Relaxed point defects in InAlP2 (I-42d)

Each is one defect in a periodic cell, named by the atoms that it adds and removes. Nearby atoms may have rearranged, and its site needn't be the most stable one. Unless it was free, the lattice is the bulk crystal's, which may come from another functional.

One interstitial Al atom (Al13In12P24, charge +3), relaxed in r2SCAN:
49
Lattice="2.8456 -8.5368 -5.6642 2.8456 8.5368 -5.6642 8.5368 -2.8456 5.6642" pbc="T T T"
In 5.704 -2.82 -8.463
Al 8.533 0.012 -8.48
P 7.137 -1.263 -7.069
P 4.333 1.263 -7.112
P 4.29 -4.381 -7.044
In 8.562 -2.835 -5.688
Al 5.718 -0.005 -5.684
In 2.865 -8.5 -5.623
Al 5.683 -5.658 -5.634
In 2.85 -2.849 -5.617
In 3.086 2.832 -5.633
P 10.167 -1.451 -4.281
P 6.945 1.465 -4.288
P 4.458 -7.1 -4.238
P 6.99 -4.224 -4.25
P 12.689 -4.238 -4.212
P 4.443 -1.393 -4.248
P 4.469 4.324 -4.2
In 8.559 0.01 -3.073
Al 5.687 -2.83 -2.858
In 2.907 -5.665 -2.838
Al 11.405 -2.83 -2.821
In 2.906 -0.064 -2.751
Al 5.731 2.868 -2.829
In 8.457 -5.619 -2.744
P 9.97 -9.812 -1.396
P 7.133 -7.283 -1.406
P 4.307 -4.07 -1.412
P 10.003 -4.12 -1.411
P 1.394 -1.574 -1.389
P 4.241 1.647 -1.442
P 7.137 4.131 -1.422
P 7.178 -1.494 -1.339
P 9.931 1.509 -1.343
Al 8.551 0.016 -0.056
Al 8.572 -8.526 0
In 5.708 -5.677 -0.03
Al 8.55 -2.968 0.03
Al 2.865 -2.832 -0.006
In 5.492 0.041 0.035
Al 8.559 2.98 0.023
P 9.816 -7.126 1.444
P 9.792 -1.383 1.399
P 7.306 1.413 1.4
P 7.252 -4.3 1.451
P 4.095 -1.441 1.461
Al 8.576 -5.691 2.815
In 5.714 -2.829 2.846
Al 8.554 0.017 2.958

One interstitial In atom (Al12In13P24, charge +3), loosely relaxed in r2SCAN:
49
Lattice="2.8456 -8.5368 -5.6642 2.8456 8.5368 -5.6642 8.5368 -2.8456 5.6642" pbc="T T T"
In 5.707 -2.806 -8.451
Al 8.529 0.01 -8.479
P 7.132 -1.247 -7.06
P 4.316 1.271 -7.102
P 4.309 -4.388 -7.049
In 8.547 -2.824 -5.681
Al 5.703 0.001 -5.683
In 2.875 -8.5 -5.63
Al 5.686 -5.678 -5.643
In 2.854 -2.859 -5.649
In 3.11 2.852 -5.601
P 6.984 -4.245 -4.271
P 4.435 -1.41 -4.273
P 10.164 -1.445 -4.282
P 6.918 1.482 -4.29
P 4.457 -7.103 -4.236
P 12.704 -4.207 -4.19
P 4.485 4.34 -4.17
In 8.55 0.029 -3.118
Al 5.645 -2.881 -2.914
In 2.891 -5.679 -2.841
Al 11.394 -2.819 -2.811
Al 5.736 2.877 -2.802
In 8.431 -5.606 -2.734
In 2.954 -0.088 -2.739
P 9.967 -9.816 -1.386
P 7.122 -7.282 -1.401
P 4.288 -4.086 -1.42
P 9.997 -4.123 -1.414
P 1.416 -1.57 -1.39
P 7.092 -1.597 -1.397
P 4.257 1.635 -1.434
P 10.013 1.629 -1.382
P 7.134 4.147 -1.402
In 8.566 0.006 -0.132
Al 8.567 -8.524 -0.004
In 5.694 -5.681 -0.032
Al 8.533 -3 0.028
Al 2.868 -2.838 -0.004
Al 8.575 3.025 0.043
In 5.486 0.031 0.059
P 9.833 -7.127 1.419
P 7.239 -4.311 1.449
P 4.091 -1.454 1.477
P 9.821 -1.447 1.477
P 7.289 1.471 1.471
Al 8.629 -5.662 2.772
In 5.718 -2.834 2.857
Al 8.556 0.013 2.978

One interstitial In atom (Al12In13P24, charge +1), relaxed in r2SCAN:
49
Lattice="2.8456 -8.5368 -5.6642 2.8456 8.5368 -5.6642 8.5368 -2.8456 5.6642" pbc="T T T"
In 5.828 -2.601 -8.209
P 4.483 1.066 -7.272
P 4.214 -4.422 -7.071
P 7.327 -1.146 -6.921
In 3.023 2.553 -5.985
Al 5.68 -5.697 -5.697
Al 11.345 -0.013 -5.654
In 8.509 2.844 -5.681
Al 5.635 5.674 -5.699
In 8.595 -2.884 -5.576
Al 5.747 -0.012 -5.602
P 4.445 -7.14 -4.301
P 6.917 -4.262 -4.261
P 12.64 -4.311 -4.279
P 4.409 -1.427 -4.268
P 4.355 4.24 -4.288
P 10.13 -1.428 -4.193
P 6.943 1.463 -4.226
Al 5.743 -8.502 -2.868
In 2.908 -5.676 -2.926
Al 11.377 -2.914 -2.868
In 2.812 -0.023 -2.859
Al 5.616 2.841 -2.861
In 8.491 5.676 -2.888
In 8.482 -5.676 -2.834
Al 5.653 -2.849 -2.841
In 8.481 -0.032 -2.846
P 1.387 -1.593 -1.453
P 9.953 1.533 -1.471
P 4.218 1.574 -1.459
P 7.03 4.14 -1.484
P 9.872 -9.882 -1.38
P 7.112 -7.262 -1.409
P 4.235 -4.122 -1.429
P 9.94 -4.116 -1.437
P 7.069 -1.59 -1.425
Al 8.413 2.862 -0.116
In 11.337 -5.681 0.01
Al 8.493 -2.872 -0.039
In 5.615 -0.016 -0.047
In 11.38 5.659 -0.009
P 9.785 -7.131 1.406
P 7.239 -4.279 1.395
P 9.783 -1.456 1.366
P 4.065 -1.444 1.381
P 7.155 1.417 1.392
In 10.118 1.381 1.392
Al 8.51 -5.703 2.79
Al 8.383 -0.089 2.869

One interstitial In atom (Al12In13P24, charge +2, atomic moments summing to 0.5 μB), relaxed in r2SCAN:
49
Lattice="2.8456 -8.5368 -5.6642 2.8456 8.5368 -5.6642 8.5368 -2.8456 5.6642" pbc="T T T"
In 5.845 -2.613 -8.212
P 4.462 1.081 -7.267
P 4.225 -4.422 -7.093
P 7.312 -1.139 -6.938
In 3.012 2.557 -5.981
Al 5.688 -5.712 -5.701
Al 11.343 -0.007 -5.651
Al 5.64 5.682 -5.705
In 2.86 8.492 -5.674
In 8.579 -2.877 -5.574
Al 5.738 -0.009 -5.6
P 4.434 -7.135 -4.3
P 6.918 -4.273 -4.265
P 12.637 -4.338 -4.286
P 4.407 -1.431 -4.271
P 4.33 4.244 -4.29
P 10.128 -1.427 -4.201
P 6.954 1.461 -4.235
Al 5.749 -8.489 -2.877
In 2.905 -5.667 -2.92
Al 11.364 -2.919 -2.868
In 2.832 -0.016 -2.852
Al 5.615 2.828 -2.865
In 8.496 -5.667 -2.827
Al 5.647 -2.86 -2.844
In 8.474 -0.04 -2.843
P 1.4 -1.588 -1.457
P 7.014 4.155 -1.498
P 9.863 -9.9 -1.359
P 7.125 -7.259 -1.418
P 4.236 -4.126 -1.42
P 9.938 -4.107 -1.427
P 7.068 -1.598 -1.433
P 9.948 1.534 -1.448
P 4.236 1.565 -1.449
Al 8.383 2.883 -0.144
In 5.679 -5.69 -0.024
In 11.33 -5.673 0.005
Al 8.484 -2.862 -0.036
In 5.63 -0.036 -0.05
P 9.786 -7.129 1.406
P 7.248 -4.279 1.401
P 4.067 -1.442 1.384
P 9.781 -1.429 1.38
P 7.196 1.407 1.394
In 10.104 1.388 1.397
Al 8.525 -5.695 2.798
In 5.649 -2.86 2.767
Al 8.366 -0.115 2.905

P in place of one In atom (Al12In11P25, charge +2), loosely relaxed in r2SCAN:
48
Lattice="2.8456 -8.5368 -5.6642 2.8456 8.5368 -5.6642 8.5368 -2.8456 5.6642" pbc="T T T"
In 5.75 -2.815 -8.514
Al 8.511 -0.075 -8.507
In 5.612 2.85 -8.51
P 4.269 -4.366 -7.111
P 4.265 1.271 -7.071
P 7.093 -1.269 -7.044
P 2.857 -8.527 -5.659
Al 5.654 -5.706 -5.745
In 8.518 2.841 -5.683
In 2.855 2.859 -5.666
In 8.484 -2.897 -5.645
Al 5.661 0.002 -5.637
Al 11.361 -0.021 -5.616
Al 5.683 5.719 -5.597
P 4.244 -7.256 -4.399
P 12.834 -4.096 -4.413
P 10.072 -1.44 -4.26
P 6.956 1.425 -4.257
P 6.877 -4.331 -4.233
P 4.374 -1.42 -4.218
P 4.428 4.266 -4.24
Al 11.411 -2.777 -2.871
In 8.533 -5.693 -2.847
Al 5.658 -2.847 -2.83
In 8.514 -0.001 -2.842
In 2.843 0.066 -2.821
Al 5.708 2.84 -2.837
Al 11.312 2.884 -2.822
In 8.562 5.625 -2.811
P 7.114 -7.297 -1.46
P 9.996 -4.111 -1.49
P 4.203 -4.099 -1.441
P 7.112 -1.587 -1.434
P 4.293 1.58 -1.404
P 9.961 1.563 -1.428
P 7.108 4.102 -1.392
P 10.125 -9.974 -1.257
P 1.27 -1.384 -1.264
Al 8.567 -2.841 -0.057
In 11.365 -5.663 -0.011
In 5.756 0.022 0
Al 8.58 2.851 -0.04
P 9.777 -7.063 1.419
P 7.278 -4.256 1.367
P 4.183 -1.414 1.441
P 9.813 -1.424 1.388
P 7.331 1.439 1.457
Al 8.614 -0.022 2.841

P in place of one In atom (Al12In11P25, charge +1, atomic moments summing to 0.5 μB), loosely relaxed in r2SCAN:
48
Lattice="2.8456 -8.5368 -5.6642 2.8456 8.5368 -5.6642 8.5368 -2.8456 5.6642" pbc="T T T"
In 5.739 -2.818 -8.516
Al 8.504 -0.055 -8.526
In 5.629 2.83 -8.531
P 4.269 -4.377 -7.109
P 7.1 -1.263 -7.054
P 4.263 1.27 -7.072
Al 5.641 -5.722 -5.728
In 8.498 -2.882 -5.652
In 2.846 2.848 -5.651
Al 5.668 0.002 -5.643
Al 11.343 0.014 -5.649
Al 5.713 5.684 -5.632
P 4.262 -7.259 -4.385
P 12.811 -4.127 -4.367
P 6.889 -4.322 -4.251
P 10.082 -1.427 -4.26
P 4.388 -1.419 -4.225
P 6.957 1.425 -4.249
P 4.436 4.26 -4.243
Al 11.412 -2.796 -2.873
In 8.529 -5.689 -2.845
Al 5.669 -2.854 -2.834
In 2.831 0.026 -2.805
In 8.521 -0.001 -2.831
Al 5.705 2.841 -2.829
Al 11.361 2.88 -2.801
In 8.57 5.677 -2.798
P 7.088 -7.276 -1.463
P 4.232 -4.132 -1.45
P 9.985 -4.104 -1.475
P 7.11 -1.588 -1.423
P 4.282 1.576 -1.408
P 9.968 1.568 -1.419
P 7.117 4.114 -1.402
P 10.025 -9.843 -1.298
P 1.37 -1.494 -1.278
In 5.682 -5.691 -0.011
In 11.37 -5.669 -0.011
Al 8.556 -2.848 -0.03
In 5.739 0.022 0.006
Al 8.588 2.874 -0.029
P 9.778 -7.072 1.415
P 7.279 -4.261 1.404
P 4.166 -1.421 1.427
P 9.797 -1.424 1.416
P 7.323 1.457 1.436
Al 8.561 -0.004 2.85
P 8.538 -2.845 5.626

Al in place of one P atom (Al13In12P23, charge -2), relaxed in r2SCAN:
48
Lattice="2.8456 -8.5368 -5.6642 2.8456 8.5368 -5.6642 8.5368 -2.8456 5.6642" pbc="T T T"
In 5.674 -2.773 -8.549
Al 8.59 -0.051 -8.419
P 4.27 -4.359 -7.157
P 7.125 -1.313 -7.033
P 4.242 1.277 -7.047
Al 5.724 -5.63 -5.769
In 2.843 -2.863 -5.654
Al 5.683 -0.007 -5.677
In 2.869 -8.48 -5.603
In 8.569 -2.846 -5.615
P 12.579 -4.263 -4.292
P 6.984 -4.25 -4.252
P 6.983 1.432 -4.287
P 4.411 4.283 -4.265
Al 4.524 -7.102 -4.243
P 4.416 -1.418 -4.244
P 10.149 -1.406 -4.224
In 2.885 -5.72 -2.873
Al 5.716 2.853 -2.885
In 8.499 -5.718 -2.825
Al 5.681 -2.858 -2.833
Al 11.385 -2.856 -2.811
In 2.814 -0.007 -2.814
In 8.534 0.006 -2.839
P 4.305 1.6 -1.496
P 9.931 -9.808 -1.443
P 4.253 -4.073 -1.393
P 9.94 -4.122 -1.413
P 1.386 -1.596 -1.435
P 7.101 -1.566 -1.419
P 9.945 1.583 -1.415
P 7.111 4.114 -1.432
P 7.164 -7.301 -1.349
In 5.701 -5.678 -0.052
Al 8.597 -8.531 0.032
Al 2.832 -2.822 -0.015
Al 8.523 -2.845 -0.006
In 5.623 -0.006 0.002
In 11.363 -0.008 0.013
Al 8.495 2.831 -0.003
P 9.801 -7.094 1.447
P 7.272 -4.277 1.401
P 4.12 -1.472 1.439
P 9.769 -1.417 1.425
P 7.225 1.406 1.399
Al 8.534 -5.694 2.815
In 5.711 -2.858 2.814
Al 8.5 0.009 2.838

Al in place of one P atom (Al13In12P23, charge -1, atomic moments summing to 0.4 μB), relaxed in r2SCAN:
48
Lattice="2.8456 -8.5368 -5.6642 2.8456 8.5368 -5.6642 8.5368 -2.8456 5.6642" pbc="T T T"
In 5.664 -2.797 -8.548
In 5.726 2.769 -8.413
Al 8.606 -0.035 -8.325
P 4.281 -4.394 -7.134
P 7.093 -1.294 -7.041
P 4.214 1.251 -7.017
Al 5.806 -5.641 -5.793
In 2.856 -2.873 -5.655
In 8.574 -2.828 -5.634
In 14.2 -2.825 -5.645
Al 5.668 -0.008 -5.645
Al 4.488 -7.1 -4.315
P 12.574 -4.275 -4.284
P 6.994 -4.239 -4.263
P 6.988 1.429 -4.287
P 4.408 4.288 -4.271
P 4.409 -1.43 -4.233
P 10.144 -1.406 -4.227
Al 5.727 2.865 -2.904
In 8.525 -5.697 -2.845
Al 5.682 -2.86 -2.836
Al 11.374 -2.864 -2.814
In 2.811 -0.007 -2.824
In 8.529 -0.001 -2.835
P 9.921 -9.802 -1.456
P 4.334 1.587 -1.528
P 4.264 -4.072 -1.377
P 9.948 -4.133 -1.405
P 1.379 -1.594 -1.447
P 7.102 -1.581 -1.42
P 9.941 1.582 -1.425
P 7.107 4.134 -1.446
P 7.181 -7.258 -1.341
Al 8.601 -8.54 0.037
In 5.705 -5.663 -0.019
Al 8.526 -2.851 -0.007
Al 2.808 -2.813 -0.021
In 5.653 0.007 -0.019
In 11.345 0.007 0.019
Al 8.496 2.838 -0.021
P 7.274 -4.268 1.416
P 4.066 -1.391 1.412
P 9.771 -1.421 1.421
P 7.238 1.411 1.393
P 9.847 -7.137 1.458
Al 8.543 -5.715 2.813
In 5.682 -2.826 2.8
Al 8.51 0.006 2.83

In in place of one P atom (Al12In13P23, charge -2), loosely relaxed in r2SCAN:
48
Lattice="2.8456 -8.5368 -5.6642 2.8456 8.5368 -5.6642 8.5368 -2.8456 5.6642" pbc="T T T"
In 5.677 -2.759 -8.562
In 5.68 2.86 -8.477
Al 8.629 -0.097 -8.373
P 4.272 -4.342 -7.172
P 7.126 -1.328 -7.015
P 4.226 1.269 -7.027
Al 5.768 -5.581 -5.815
In 2.848 -2.859 -5.653
In 14.193 -2.828 -5.657
Al 5.687 -0.006 -5.67
In 8.586 -2.848 -5.603
P 12.556 -4.271 -4.292
P 6.992 1.432 -4.291
P 4.408 4.283 -4.268
In 4.571 -7.102 -4.246
P 6.997 -4.242 -4.249
P 4.417 -1.416 -4.241
P 10.156 -1.399 -4.218
Al 5.724 2.856 -2.897
In 8.499 -5.724 -2.826
Al 5.683 -2.854 -2.834
Al 11.379 -2.855 -2.807
In 2.81 -0.004 -2.815
In 8.536 0.007 -2.835
P 9.912 -9.801 -1.465
P 4.317 1.601 -1.513
P 4.26 -4.057 -1.379
P 9.937 -4.124 -1.413
P 1.386 -1.608 -1.449
P 7.099 -1.564 -1.418
P 9.945 1.584 -1.411
P 7.111 4.111 -1.435
P 7.176 -7.303 -1.336
In 5.703 -5.68 -0.057
Al 8.606 -8.532 0.039
Al 2.825 -2.818 -0.011
Al 8.521 -2.846 -0.009
In 5.615 -0.008 0.005
In 11.351 -0.009 0.024
Al 8.484 2.822 -0.006
P 9.796 -7.081 1.443
P 7.273 -4.28 1.395
P 4.124 -1.486 1.443
P 9.76 -1.42 1.429
P 7.219 1.4 1.396
Al 8.526 -5.696 2.809
In 5.711 -2.872 2.804
Al 8.498 0.011 2.836

In in place of one P atom (Al12In13P23, charge -1, atomic moments summing to 0.5 μB), loosely relaxed in r2SCAN:
48
Lattice="2.8456 -8.5368 -5.6642 2.8456 8.5368 -5.6642 8.5368 -2.8456 5.6642" pbc="T T T"
In 5.668 -2.782 -8.562
Al 8.632 -0.069 -8.287
In 5.679 2.815 -8.35
P 4.284 -4.375 -7.152
P 7.095 -1.308 -7.026
P 4.199 1.243 -6.997
Al 5.85 -5.585 -5.841
In 2.861 -2.869 -5.655
In 8.591 -2.828 -5.622
Al 5.672 -0.01 -5.64
In 4.522 -7.09 -4.324
P 12.548 -4.288 -4.285
P 7.009 -4.23 -4.259
P 6.996 1.429 -4.291
P 4.407 4.288 -4.272
P 4.41 -1.429 -4.23
P 10.153 -1.4 -4.22
Al 5.736 2.866 -2.913
In 8.525 -5.704 -2.844
Al 5.684 -2.857 -2.837
Al 11.369 -2.865 -2.81
In 2.808 -0.005 -2.823
In 8.528 -0.002 -2.833
P 9.904 -9.797 -1.474
P 1.381 -1.61 -1.462
P 4.347 1.588 -1.542
P 4.273 -4.056 -1.36
P 9.945 -4.135 -1.403
P 7.101 -1.58 -1.417
P 9.941 1.579 -1.424
P 7.107 4.133 -1.448
P 7.192 -7.262 -1.33
Al 8.61 -8.541 0.043
In 5.71 -5.667 -0.022
Al 8.525 -2.851 -0.007
Al 2.804 -2.809 -0.015
In 5.645 0.003 -0.017
In 11.335 0.007 0.031
Al 8.484 2.826 -0.027
In 11.295 5.66 -0.036
P 7.276 -4.272 1.412
P 4.066 -1.398 1.418
P 9.764 -1.422 1.428
P 7.23 1.405 1.39
P 9.846 -7.129 1.455
Al 8.537 -5.721 2.804
In 5.68 -2.836 2.787
Al 8.508 0.009 2.829

P in place of one Al atom (Al31In32P65, charge +2), relaxed in r2SCAN:
128
Lattice="0 -11.3825 -11.3284 -11.3825 0 -11.3284 11.3825 0 -11.3284" pbc="T T T"
P -1.331 -10.167 -29.65
P 0.007 -11.379 -28.32
In -2.864 -8.509 -28.27
P 1.216 -10.035 -26.986
P -4.449 -9.945 -26.908
P -1.267 -7.099 -26.907
In -2.874 -11.319 -25.48
Al -0.066 -8.545 -25.494
P -7.129 -9.806 -24.071
P -1.434 -9.804 -24.053
P 4.258 -9.807 -24.088
P -4.261 -7.267 -24.07
P 1.435 -7.312 -24.119
P -1.416 -4.111 -24.07
In -5.706 -11.374 -22.651
Al 2.843 -8.545 -22.656
In 0.003 -5.71 -22.679
Al -2.844 -2.856 -22.655
In 0.003 -11.378 -22.639
Al -2.857 -8.525 -22.636
Al 8.55 -8.54 -22.644
Al 2.844 -2.839 -22.643
P -9.805 -9.962 -21.253
P 4.111 -7.108 -21.251
P -1.563 -1.417 -21.251
P -4.11 -9.971 -21.237
P 1.587 -9.964 -21.239
P 7.316 -9.966 -21.198
P -7.269 -7.1 -21.238
P -1.569 -7.11 -21.236
P -4.102 -4.274 -21.236
P 1.583 -4.272 -21.229
Al -2.836 -11.377 -19.814
Al -8.538 -11.311 -19.803
In -11.322 -8.503 -19.847
In -5.672 -8.516 -19.845
In 0.006 -8.541 -19.826
In 5.684 -8.543 -19.837
Al -2.85 -5.703 -19.822
Al 2.85 -5.7 -19.816
In -0.047 -2.877 -19.843
Al -2.832 -0.067 -19.805
P -7.08 -10.111 -18.404
P -1.408 -10.115 -18.408
P 4.276 -10.113 -18.412
P -4.267 -6.957 -18.396
P 1.425 -6.959 -18.409
P 7.116 -6.967 -18.417
P -9.964 -6.929 -18.399
P -7.106 -4.418 -18.4
P -1.41 -4.448 -18.396
P 4.277 -4.414 -18.416
P -4.292 -1.264 -18.404
P 1.344 -1.212 -18.322
In -8.506 -8.512 -17.059
In -2.866 -2.863 -17.059
Al -5.658 -11.378 -16.986
Al 0.004 -11.38 -16.984
In -2.833 -8.541 -17.001
In 2.843 -8.544 -16.998
Al -5.688 -5.688 -16.986
Al 0.011 -5.715 -16.979
Al 5.697 -5.69 -16.977
In 2.878 -2.871 -16.939
P -1.206 -1.338 -15.659
P 1.268 -9.953 -15.573
P -4.417 -9.946 -15.572
P -6.966 -7.125 -15.568
P -1.259 -7.124 -15.57
P 4.425 -7.122 -15.582
P -10.113 -4.253 -15.572
P -4.407 -4.251 -15.569
P 1.278 -4.277 -15.576
P 6.969 -4.256 -15.582
P -6.955 -1.432 -15.573
P 4.46 -1.431 -15.579
In -2.833 -11.378 -14.173
Al -5.68 -8.536 -14.154
Al 0.007 -8.541 -14.153
In -8.538 -5.677 -14.169
In -2.835 -5.699 -14.168
Al -5.693 -2.842 -14.154
Al 0.076 -2.828 -14.167
In 2.88 -0.056 -14.155
Al 5.677 -8.523 -14.14
In 2.866 -5.703 -14.149
In 8.528 -5.675 -14.15
Al 5.715 -2.855 -14.14
P -1.424 -4.064 -12.791
P -4.251 -1.571 -12.757
P -1.426 -9.798 -12.741
P -4.252 -7.272 -12.736
P 1.427 -7.266 -12.743
P -7.118 -4.107 -12.734
P 4.269 -4.107 -12.742
P -9.945 -1.582 -12.742
P 1.44 -1.569 -12.725
P 7.138 -1.572 -12.743
In 0.007 -11.381 -11.363
In 0.007 -5.668 -11.352
Al 2.855 -8.52 -11.327
In -5.686 -5.691 -11.339
In 5.697 -5.686 -11.332
Al -2.833 -2.833 -11.328
Al 2.865 -2.849 -11.309
In 5.714 -0.002 -11.325
P -1.572 -7.107 -9.9
P -4.101 -4.271 -9.925
P 1.577 -4.265 -9.911
P -7.304 -1.413 -9.867
P -1.579 -1.412 -9.912
P 4.119 -1.403 -9.909
Al -2.841 -5.68 -8.489
Al 2.858 -5.672 -8.497
In 5.682 -2.858 -8.517
In -5.672 -2.839 -8.508
In 0.002 -2.835 -8.5
Al 2.845 0.001 -8.486
P -1.416 -4.418 -7.084
P -4.266 -1.265 -7.085
P 1.416 -1.261 -7.081
Al -0.003 -5.661 -5.654
In -2.833 -2.835 -5.67
In 2.842 -2.836 -5.675
Al 5.669 0.001 -5.656
P -1.258 -1.425 -4.246
Al 0.003 -2.839 -2.826
In 2.843 -0.001 -2.845
